Relaxed structures from a DFT study of interstitial H near the interface of pseudomorphic Si0.5Ge0.5 on Si(001)

They can include metastable forms and reference structures, such as a clean host or a free molecule. Learned potentials proposed many of the starting structures, and made any amorphous part.

A periodic cell (Ge60HSi180, net moment 1 μB), relaxed in r2SCAN:
241
Lattice="12.174 0 0 0 12.174 0 0 0 33.1968" pbc="T T T"
Ge 7.91 0.596 0.702
Si 11.591 1.819 0.687
Si 3.045 3.023 0.742
Si 6.675 4.266 0.684
Ge 10.345 5.473 0.679
Ge 1.834 6.672 0.728
Si 5.466 7.965 0.7
Ge 9.118 9.163 0.713
Ge 0.628 10.312 0.712
Si 4.269 11.572 0.737
Ge 0.024 0.022 2.121
Si 3.652 1.208 2.121
Ge 7.25 2.453 2.118
Ge 10.995 3.629 2.109
Si 2.414 4.818 2.121
Ge 6.074 6.109 2.063
Ge 9.784 7.318 2.139
Si 1.227 8.498 2.134
Si 4.892 9.763 2.106
Si 8.48 10.962 2.136
Si 1.862 0.615 3.522
Si 5.444 1.793 3.525
Ge 9.126 3.043 3.528
Si 0.625 4.259 3.527
Ge 4.228 5.477 3.507
Ge 7.898 6.73 3.534
Si 11.634 7.881 3.526
Ge 3.056 9.15 3.517
Si 6.681 10.364 3.518
Ge 10.317 11.558 3.515
Ge 1.221 2.429 4.947
Ge 4.86 3.62 4.947
Si 0.021 6.066 4.894
Si 3.645 7.306 4.907
Si 7.283 8.563 4.902
Ge 10.99 9.702 4.911
Si 2.463 11.004 4.91
Si 6.078 12.173 4.906
Ge 9.722 1.212 4.995
Ge 8.494 4.873 4.969
Si 7.847 0.617 6.33
Ge 10.39 5.478 6.35
Ge 1.841 6.661 6.315
Ge 5.471 7.905 6.293
Ge 9.118 9.091 6.325
Ge 0.641 10.418 6.336
Si 4.263 11.597 6.282
Si 11.572 1.817 6.376
Si 3.034 3.056 6.367
Si 6.682 4.221 6.356
Ge 3.653 1.216 7.745
Si 7.259 2.416 7.717
Si 10.987 3.627 7.726
Si 2.459 4.851 7.748
Ge 1.199 8.524 7.738
Ge 4.848 9.778 7.702
Ge 8.545 10.988 7.723
Si 0.004 0.038 7.783
Ge 6.078 6.053 7.754
Si 9.716 7.28 7.757
Si 5.48 1.865 9.144
Ge 9.124 3.017 9.076
Si 4.241 5.444 9.15
Si 7.917 6.695 9.121
Ge 6.695 10.369 9.148
Si 10.376 11.549 9.137
Si 1.815 0.62 9.158
Ge 0.625 4.239 9.155
Ge 11.522 7.903 9.179
Ge 3.03 9.153 9.177
Ge 9.731 1.183 10.545
Si 4.831 3.641 10.533
Ge 8.512 4.871 10.513
Si 10.911 9.754 10.548
Si 2.398 10.999 10.534
Ge 6.103 0.062 10.571
Si 1.259 2.415 10.567
Si 0.031 6.076 10.558
Ge 3.655 7.264 10.578
Ge 7.309 8.498 10.56
Ge 6.664 4.222 11.948
Ge 10.368 5.489 11.94
Ge 0.58 10.365 11.931
Ge 4.211 11.604 11.946
Si 7.93 0.619 12.001
Ge 11.596 1.806 11.962
Si 3.047 3.046 11.951
Si 1.816 6.638 11.962
Si 5.486 7.884 11.962
Si 9.121 9.184 11.951
Si 3.642 1.258 13.347
Ge 1.209 8.486 13.334
Ge 4.881 9.727 13.332
Si 8.553 10.98 13.348
Si 7.329 2.424 13.367
Ge 10.952 3.649 13.404
Si 2.428 4.844 13.353
Ge 6.054 6.078 13.402
Ge 9.691 7.34 13.352
Si 12.149 12.153 13.379
Ge 1.817 0.618 14.732
Ge 5.478 1.835 14.764
Si 9.093 3.058 14.774
Si 0.632 4.27 14.751
Si 4.208 5.447 14.779
Si 7.908 6.663 14.774
Ge 11.533 7.948 14.799
Ge 3.056 9.077 14.782
Ge 6.728 10.378 14.759
Si 10.346 11.556 14.752
Si 6.08 0.008 16.179
Ge 9.716 1.212 16.16
Ge 1.214 2.465 16.185
Si 4.861 3.671 16.167
Si 8.514 4.866 16.154
Ge 0.008 6.066 16.18
Si 3.644 7.243 16.178
Ge 7.316 8.491 16.174
Si 10.929 9.788 16.187
Ge 2.426 10.951 16.185
Si 6.69 4.273 17.524
Si 10.322 5.454 17.547
Si 5.455 7.879 17.534
Si 4.277 11.581 17.546
Si 7.875 0.593 17.57
Si 11.548 1.829 17.57
Si 3.074 3.055 17.563
Si 1.84 6.695 17.573
Si 9.136 9.14 17.575
Si 0.57 10.351 17.565
Si 12.156 0.003 18.924
Si 3.658 1.222 18.92
Si 7.297 2.449 18.9
Si 10.943 3.651 18.926
Si 2.444 4.869 18.929
Si 6.086 6.08 18.916
Si 9.747 7.293 18.906
Si 1.198 8.521 18.915
Si 4.835 9.719 18.854
Si 8.489 10.948 18.939
Si 1.821 0.613 20.276
Si 5.48 1.858 20.275
Si 9.121 3.036 20.281
Si 0.608 4.26 20.276
Si 4.265 5.484 20.288
Si 7.928 6.677 20.265
Si 11.561 7.9 20.279
Si 3.033 9.138 20.255
Si 10.326 11.56 20.288
Si 6.565 10.296 20.377
H 5.297 9.878 21.31
Si 9.743 1.219 21.647
Si 1.222 2.439 21.639
Si 8.527 4.862 21.643
Si 0.01 6.085 21.643
Si 3.667 7.323 21.631
Si 10.969 9.736 21.637
Si 2.453 10.966 21.631
Si 6.099 0.065 21.66
Si 4.872 3.666 21.653
Si 7.354 8.471 21.666
Si 7.931 0.621 23.017
Si 11.572 1.829 23.001
Si 3.045 3.049 23.004
Si 6.702 4.264 23.01
Si 10.356 5.476 23.002
Si 1.841 6.704 22.995
Si 5.5 7.904 23.004
Si 9.161 9.126 23.014
Si 0.624 10.354 22.992
Si 4.273 11.59 23
Si 4.885 9.746 24.346
Si 0.004 0 24.36
Si 3.647 1.226 24.371
Si 7.311 2.441 24.374
Si 10.962 3.652 24.366
Si 2.44 4.876 24.361
Si 6.087 6.082 24.377
Si 9.752 7.297 24.373
Si 1.225 8.527 24.357
Si 8.527 10.954 24.365
Si 1.824 0.616 25.726
Si 5.479 1.828 25.726
Si 9.138 3.046 25.732
Si 0.614 4.268 25.723
Si 4.263 5.472 25.731
Si 7.92 6.692 25.729
Si 11.577 7.915 25.728
Si 3.056 9.136 25.709
Si 6.699 10.346 25.724
Si 10.353 11.566 25.723
Si 6.09 0 27.081
Si 9.745 1.217 27.089
Si 1.22 2.442 27.087
Si 4.875 3.649 27.092
Si 8.529 4.869 27.093
Si 0.008 6.09 27.091
Si 3.655 7.308 27.076
Si 7.309 8.521 27.084
Si 10.961 9.741 27.087
Si 2.442 10.959 27.075
Si 7.913 0.608 28.444
Si 11.572 1.83 28.448
Si 3.048 3.045 28.448
Si 1.834 6.703 28.447
Si 5.48 7.907 28.438
Si 9.132 9.133 28.447
Si 0.619 10.353 28.439
Si 4.263 11.566 28.44
Si 6.701 4.256 28.451
Si 10.354 5.479 28.451
Si 0.017 0.004 29.805
Si 3.653 1.216 29.805
Si 7.303 2.428 29.813
Si 10.963 3.652 29.812
Si 2.445 4.875 29.807
Si 6.084 6.083 29.805
Si 9.735 7.305 29.808
Si 1.222 8.532 29.804
Si 4.872 9.734 29.792
Si 8.523 10.961 29.808
Si 1.84 0.605 31.179
Si 5.469 1.827 31.174
Si 9.134 3.037 31.166
Si 0.624 4.256 31.165
Si 4.264 5.48 31.179
Si 7.903 6.696 31.166
Si 11.565 7.92 31.155
Si 3.053 9.134 31.164
Si 6.688 10.348 31.159
Si 10.36 11.573 31.155
Si 9.769 1.22 32.527
Si 1.239 2.435 32.541
Si 4.849 3.647 32.546
Si 8.488 4.855 32.514
Si 0.009 6.091 32.496
Si 3.671 7.318 32.53
Si 7.281 8.523 32.521
Si 10.958 9.747 32.507
Si 2.474 10.957 32.537
Si 6.059 12.163 32.523

A periodic cell (Ge60HSi180, charge -1), relaxed in r2SCAN:
241
Lattice="12.174 0 0 0 12.174 0 0 0 33.1968" pbc="T T T"
Ge 7.91 0.591 0.698
Si 11.59 1.814 0.683
Si 3.045 3.019 0.737
Si 6.675 4.262 0.679
Ge 10.346 5.467 0.675
Ge 1.834 6.667 0.723
Si 5.466 7.961 0.695
Ge 9.118 9.158 0.709
Ge 0.628 10.307 0.707
Si 4.269 11.568 0.733
Ge 0.025 0.017 2.117
Si 3.654 1.204 2.118
Ge 7.251 2.449 2.114
Ge 10.997 3.624 2.106
Si 2.415 4.814 2.118
Ge 6.075 6.106 2.06
Ge 9.786 7.313 2.135
Si 1.228 8.493 2.13
Si 4.893 9.759 2.102
Si 8.481 10.958 2.132
Si 1.863 0.611 3.518
Si 5.445 1.789 3.522
Ge 9.127 3.039 3.526
Si 0.626 4.255 3.524
Ge 4.23 5.473 3.505
Ge 7.899 6.727 3.531
Si 11.635 7.877 3.522
Ge 3.057 9.146 3.513
Si 6.682 10.36 3.515
Ge 10.318 11.554 3.513
Ge 1.223 2.425 4.945
Ge 4.862 3.617 4.946
Si 0.023 6.063 4.891
Si 3.647 7.303 4.904
Si 7.286 8.561 4.899
Ge 10.992 9.699 4.909
Si 2.466 11.002 4.907
Si 6.08 12.17 4.904
Ge 9.724 1.21 4.993
Ge 8.496 4.87 4.966
Si 7.849 0.615 6.33
Ge 10.393 5.477 6.348
Ge 1.843 6.659 6.313
Ge 5.474 7.903 6.291
Ge 9.12 9.09 6.324
Ge 0.645 10.417 6.334
Si 4.266 11.595 6.28
Si 11.575 1.815 6.375
Si 3.036 3.054 6.365
Si 6.685 4.218 6.355
Ge 3.657 1.215 7.744
Si 7.263 2.414 7.719
Si 10.988 3.626 7.725
Si 2.461 4.848 7.746
Ge 1.204 8.523 7.736
Ge 4.853 9.777 7.701
Ge 8.549 10.987 7.724
Si 0.007 0.037 7.782
Ge 6.082 6.051 7.752
Si 9.72 7.279 7.756
Si 5.484 1.864 9.145
Ge 9.128 3.017 9.08
Si 4.244 5.442 9.147
Si 7.922 6.693 9.121
Si 10.381 11.55 9.139
Si 1.819 0.619 9.158
Ge 0.625 4.24 9.154
Ge 11.527 7.905 9.176
Ge 3.036 9.151 9.176
Ge 6.7 10.368 9.15
Ge 9.738 1.183 10.55
Si 4.835 3.641 10.534
Ge 8.515 4.873 10.516
Si 10.917 9.754 10.55
Si 2.406 10.997 10.532
Ge 6.108 0.062 10.574
Si 1.26 2.416 10.565
Si 0.034 6.081 10.556
Ge 3.661 7.261 10.576
Ge 7.316 8.496 10.561
Si 3.047 3.05 11.948
Ge 10.372 5.502 11.94
Ge 0.59 10.364 11.93
Ge 4.216 11.601 11.949
Si 7.936 0.619 12.006
Ge 11.603 1.806 11.969
Ge 6.668 4.225 11.953
Si 1.82 6.641 11.962
Si 5.492 7.88 11.96
Si 9.127 9.184 11.954
Si 3.641 1.262 13.342
Ge 1.213 8.485 13.338
Ge 4.891 9.721 13.331
Si 7.333 2.426 13.372
Ge 10.96 3.663 13.397
Si 2.432 4.848 13.355
Ge 6.065 6.083 13.411
Ge 9.693 7.347 13.366
Si 8.559 10.98 13.353
Si 12.159 12.148 13.381
Ge 1.827 0.614 14.737
Ge 5.472 1.836 14.759
Si 9.105 3.076 14.765
Si 0.635 4.277 14.755
Si 4.214 5.449 14.78
Si 7.908 6.683 14.797
Ge 11.536 7.964 14.809
Ge 3.066 9.075 14.78
Ge 6.736 10.364 14.762
Si 10.362 11.546 14.751
Ge 9.732 1.222 16.125
Si 6.079 0.002 16.159
Ge 1.216 2.465 16.185
Si 4.869 3.675 16.167
Si 8.514 4.873 16.159
Ge 0.005 6.074 16.185
Si 3.657 7.247 16.183
Ge 7.352 8.513 16.217
Si 10.905 9.781 16.212
Ge 2.447 10.946 16.191
Si 7.88 0.636 17.496
Si 6.692 4.275 17.533
Si 5.46 7.894 17.545
Si 0.58 10.346 17.549
Si 11.551 1.826 17.568
Si 3.08 3.053 17.558
Si 10.316 5.471 17.558
Si 1.847 6.694 17.572
Si 4.295 11.568 17.565
Si 9.114 9.264 17.659
Si 3.675 1.224 18.919
Si 7.305 2.436 18.89
Si 10.943 3.653 18.919
Si 2.448 4.865 18.926
Si 6.088 6.087 18.91
Si 9.731 7.336 18.886
Si 1.201 8.521 18.913
Si 4.85 9.711 18.908
Si 0.023 12.171 18.916
Si 8.432 11.211 19.113
H 7.989 0.345 20.097
Si 1.845 0.61 20.27
Si 5.499 1.822 20.272
Si 9.125 3.022 20.269
Si 0.611 4.247 20.271
Si 4.273 5.473 20.283
Si 7.925 6.685 20.262
Si 11.558 7.885 20.269
Si 3.025 9.13 20.273
Si 6.644 10.287 20.302
Si 10.415 11.557 20.306
Si 9.739 1.2 21.63
Si 1.22 2.426 21.638
Si 4.878 3.641 21.637
Si 8.529 4.856 21.622
Si 0.005 6.071 21.633
Si 3.653 7.303 21.633
Si 7.299 8.485 21.642
Si 10.978 9.713 21.637
Si 2.438 10.957 21.641
Si 6.099 12.158 21.619
Si 7.917 0.591 22.987
Si 11.56 1.827 22.996
Si 3.048 3.037 22.994
Si 6.706 4.251 22.994
Si 10.35 5.467 22.992
Si 1.829 6.689 22.995
Si 5.476 7.897 23.006
Si 9.132 9.123 22.989
Si 0.615 10.338 23.002
Si 4.269 11.571 22.994
Si 3.648 1.211 24.359
Si 7.312 2.418 24.352
Si 10.966 3.649 24.361
Si 2.439 4.863 24.356
Si 6.087 6.071 24.362
Si 9.743 7.297 24.351
Si 1.225 8.515 24.361
Si 4.869 9.736 24.352
Si 8.524 10.948 24.356
Si 0 12.172 24.354
Si 1.824 0.606 25.718
Si 5.481 1.819 25.711
Si 9.135 3.034 25.714
Si 0.613 4.263 25.721
Si 4.263 5.464 25.721
Si 7.918 6.686 25.716
Si 11.567 7.908 25.717
Si 3.051 9.122 25.717
Si 6.697 10.336 25.713
Si 10.35 11.558 25.716
Si 9.742 1.21 27.079
Si 1.219 2.433 27.079
Si 4.873 3.639 27.08
Si 8.525 4.858 27.078
Si 0.003 6.086 27.084
Si 3.654 7.295 27.076
Si 7.306 8.512 27.075
Si 10.959 9.735 27.079
Si 2.439 10.952 27.073
Si 6.088 12.165 27.071
Si 7.911 0.601 28.435
Si 11.569 1.822 28.44
Si 3.047 3.038 28.44
Si 6.699 4.249 28.441
Si 10.35 5.471 28.441
Si 1.83 6.695 28.443
Si 5.48 7.898 28.434
Si 9.129 9.125 28.439
Si 0.615 10.346 28.434
Si 4.263 11.559 28.434
Si 3.653 1.21 29.798
Si 7.302 2.421 29.805
Si 10.962 3.645 29.804
Si 2.442 4.867 29.801
Si 6.084 6.074 29.799
Si 9.733 7.297 29.799
Si 1.222 8.526 29.8
Si 4.872 9.728 29.787
Si 8.521 10.954 29.801
Si 0.014 12.172 29.799
Si 11.564 7.913 31.148
Si 10.358 11.567 31.15
Si 1.839 0.6 31.172
Si 5.468 1.821 31.168
Si 9.133 3.031 31.16
Si 0.622 4.249 31.159
Si 4.263 5.473 31.173
Si 7.902 6.689 31.161
Si 3.053 9.129 31.16
Si 6.687 10.342 31.153
Si 9.768 1.215 32.522
Si 1.238 2.429 32.536
Si 4.849 3.642 32.541
Si 8.489 4.849 32.508
Si 0.008 6.086 32.49
Si 3.671 7.313 32.525
Si 7.281 8.518 32.516
Si 10.957 9.741 32.501
Si 2.475 10.952 32.532
Si 6.059 12.158 32.517

A periodic cell (Ge60HSi180, charge -1), relaxed in r2SCAN:
241
Lattice="12.174 0 0 0 12.174 0 0 0 33.1968" pbc="T T T"
Ge 7.908 0.594 0.698
Si 11.588 1.816 0.683
Si 3.043 3.021 0.738
Si 6.673 4.264 0.679
Ge 10.343 5.47 0.675
Ge 1.832 6.669 0.723
Si 5.464 7.963 0.696
Ge 9.116 9.16 0.709
Ge 0.626 10.309 0.707
Si 4.267 11.571 0.732
Ge 0.023 0.019 2.118
Si 3.652 1.206 2.118
Ge 7.25 2.451 2.114
Ge 10.995 3.626 2.106
Si 2.413 4.816 2.118
Ge 6.074 6.108 2.059
Ge 9.784 7.315 2.135
Si 1.227 8.495 2.13
Si 4.891 9.761 2.102
Si 8.48 10.96 2.132
Si 1.862 0.612 3.518
Si 5.444 1.79 3.522
Ge 9.126 3.039 3.526
Si 0.625 4.256 3.524
Ge 4.229 5.474 3.504
Ge 7.898 6.727 3.531
Si 11.634 7.878 3.522
Ge 3.056 9.147 3.513
Si 6.681 10.36 3.515
Ge 10.317 11.554 3.513
Ge 1.223 2.425 4.945
Ge 4.862 3.617 4.945
Si 0.023 6.063 4.891
Si 3.647 7.303 4.904
Si 7.286 8.56 4.899
Ge 10.992 9.699 4.91
Si 2.466 11.002 4.907
Si 6.08 12.169 4.903
Ge 9.723 1.209 4.994
Ge 8.496 4.87 4.967
Si 7.849 0.613 6.33
Ge 10.393 5.475 6.348
Ge 1.844 6.658 6.313
Ge 5.474 7.901 6.291
Ge 9.12 9.088 6.324
Ge 0.645 10.416 6.335
Si 4.266 11.593 6.279
Si 11.575 1.813 6.375
Si 3.036 3.052 6.364
Si 6.686 4.216 6.355
Ge 3.658 1.212 7.743
Si 7.264 2.411 7.718
Si 10.99 3.623 7.726
Si 2.462 4.846 7.745
Ge 1.205 8.521 7.736
Ge 4.854 9.774 7.7
Ge 8.55 10.985 7.724
Si 0.008 0.036 7.783
Ge 6.083 6.048 7.751
Si 9.72 7.276 7.756
Si 5.485 1.859 9.145
Ge 9.129 3.012 9.079
Si 4.246 5.436 9.146
Si 7.922 6.689 9.121
Si 10.382 11.545 9.139
Si 1.821 0.617 9.157
Ge 0.628 4.236 9.154
Ge 11.528 7.9 9.176
Ge 3.039 9.147 9.176
Ge 6.7 10.363 9.15
Ge 9.739 1.178 10.55
Si 4.837 3.636 10.533
Ge 8.515 4.867 10.515
Si 10.919 9.749 10.55
Si 2.409 10.995 10.53
Ge 6.109 0.057 10.574
Si 1.264 2.413 10.568
Si 0.037 6.075 10.557
Ge 3.663 7.255 10.574
Ge 7.316 8.491 10.562
Ge 10.373 5.492 11.938
Ge 0.594 10.359 11.926
Si 7.937 0.614 12.005
Ge 11.605 1.803 11.967
Si 3.052 3.045 11.952
Ge 6.668 4.215 11.952
Si 1.826 6.63 11.961
Si 5.493 7.869 11.961
Si 9.128 9.176 11.954
Ge 4.218 11.598 11.95
Si 3.65 1.258 13.348
Ge 1.225 8.48 13.331
Ge 4.888 9.712 13.327
Si 7.334 2.417 13.374
Ge 10.957 3.656 13.4
Si 2.442 4.843 13.361
Ge 6.062 6.069 13.412
Ge 9.689 7.334 13.363
Si 8.561 10.972 13.351
Si 12.167 12.145 13.375
Ge 1.83 0.614 14.737
Si 0.637 4.271 14.748
Si 10.367 11.548 14.741
Ge 5.477 1.839 14.77
Si 9.1 3.071 14.77
Si 4.224 5.431 14.797
Si 7.912 6.641 14.796
Ge 11.547 7.944 14.789
Ge 3.068 9.069 14.787
Ge 6.732 10.358 14.756
Ge 9.734 1.216 16.124
Ge 1.218 2.466 16.183
Si 4.907 3.674 16.199
Si 8.483 4.84 16.186
Ge 0.011 6.067 16.18
Si 3.664 7.24 16.188
Ge 7.321 8.479 16.185
Si 10.943 9.776 16.178
Ge 2.449 10.947 16.193
Si 6.08 12.168 16.158
Si 7.904 0.558 17.494
Si 3.083 3.059 17.549
Si 10.319 5.448 17.537
Si 11.551 1.826 17.565
Si 6.736 4.14 17.616
Si 1.85 6.691 17.572
Si 5.465 7.871 17.566
Si 9.158 9.128 17.567
Si 0.582 10.35 17.558
Si 4.295 11.569 17.567
Si 3.638 1.225 18.912
Si 10.964 3.662 18.917
Si 2.459 4.867 18.927
Si 6.109 6.036 18.892
Si 9.751 7.285 18.901
Si 1.213 8.523 18.912
Si 4.872 9.72 18.91
Si 8.511 10.955 18.906
Si 12.16 12.171 18.921
Si 7.388 2.173 19.103
H 7.821 0.872 20.088
Si 1.816 0.609 20.27
Si 5.413 1.836 20.308
Si 9.174 3.084 20.308
Si 0.622 4.26 20.271
Si 4.282 5.489 20.277
Si 7.91 6.703 20.261
Si 11.565 7.902 20.273
Si 3.037 9.143 20.272
Si 6.69 10.35 20.269
Si 10.327 11.573 20.271
Si 6.081 0.008 21.623
Si 9.729 1.226 21.632
Si 1.214 2.433 21.639
Si 8.53 4.899 21.639
Si 0.005 6.082 21.637
Si 3.653 7.313 21.629
Si 7.299 8.525 21.625
Si 10.951 9.741 21.622
Si 2.432 10.963 21.639
Si 4.852 3.67 21.651
Si 7.905 0.612 22.986
Si 11.561 1.816 22.998
Si 3.034 3.047 23.006
Si 6.7 4.262 22.994
Si 10.353 5.486 23.005
Si 1.831 6.696 22.995
Si 5.478 7.915 22.994
Si 9.126 9.133 22.989
Si 0.601 10.349 22.99
Si 4.265 11.559 22.997
Si 0.003 0 24.361
Si 3.649 1.213 24.354
Si 7.305 2.432 24.356
Si 10.959 3.65 24.356
Si 2.428 4.871 24.364
Si 6.086 6.086 24.354
Si 9.741 7.313 24.36
Si 1.214 8.524 24.353
Si 4.862 9.736 24.358
Si 8.517 10.963 24.351
Si 1.827 0.61 25.719
Si 5.476 1.827 25.712
Si 9.131 3.043 25.716
Si 0.601 4.268 25.723
Si 4.26 5.476 25.717
Si 7.913 6.695 25.716
Si 11.564 7.92 25.722
Si 3.039 9.127 25.717
Si 6.693 10.345 25.712
Si 10.344 11.565 25.715
Si 9.739 1.217 27.079
Si 1.216 2.439 27.078
Si 4.869 3.649 27.077
Si 8.521 4.867 27.078
Si 12.169 6.093 27.085
Si 3.646 7.3 27.076
Si 7.301 8.521 27.076
Si 10.954 9.745 27.083
Si 2.436 10.957 27.075
Si 6.085 12.172 27.071
Si 7.908 0.607 28.435
Si 11.567 1.827 28.439
Si 3.043 3.045 28.439
Si 6.695 4.255 28.44
Si 10.343 5.478 28.443
Si 1.824 6.699 28.444
Si 5.474 7.906 28.432
Si 9.125 9.131 28.441
Si 0.612 10.354 28.437
Si 4.261 11.564 28.435
Si 0.011 0.004 29.801
Si 3.65 1.216 29.797
Si 7.298 2.427 29.805
Si 10.958 3.65 29.803
Si 2.438 4.872 29.802
Si 6.079 6.08 29.797
Si 9.728 7.303 29.802
Si 1.218 8.531 29.799
Si 4.868 9.733 29.788
Si 8.518 10.96 29.802
Si 11.56 7.917 31.149
Si 1.837 0.605 31.172
Si 5.465 1.826 31.168
Si 9.13 3.035 31.159
Si 0.618 4.253 31.16
Si 4.26 5.478 31.172
Si 7.897 6.694 31.161
Si 3.049 9.132 31.16
Si 6.684 10.347 31.154
Si 10.355 11.571 31.151
Si 9.766 1.219 32.522
Si 1.236 2.433 32.536
Si 4.846 3.645 32.541
Si 8.485 4.853 32.508
Si 0.005 6.089 32.49
Si 3.668 7.317 32.525
Si 7.278 8.521 32.516
Si 10.955 9.745 32.502
Si 2.472 10.956 32.532
Si 6.056 12.162 32.517
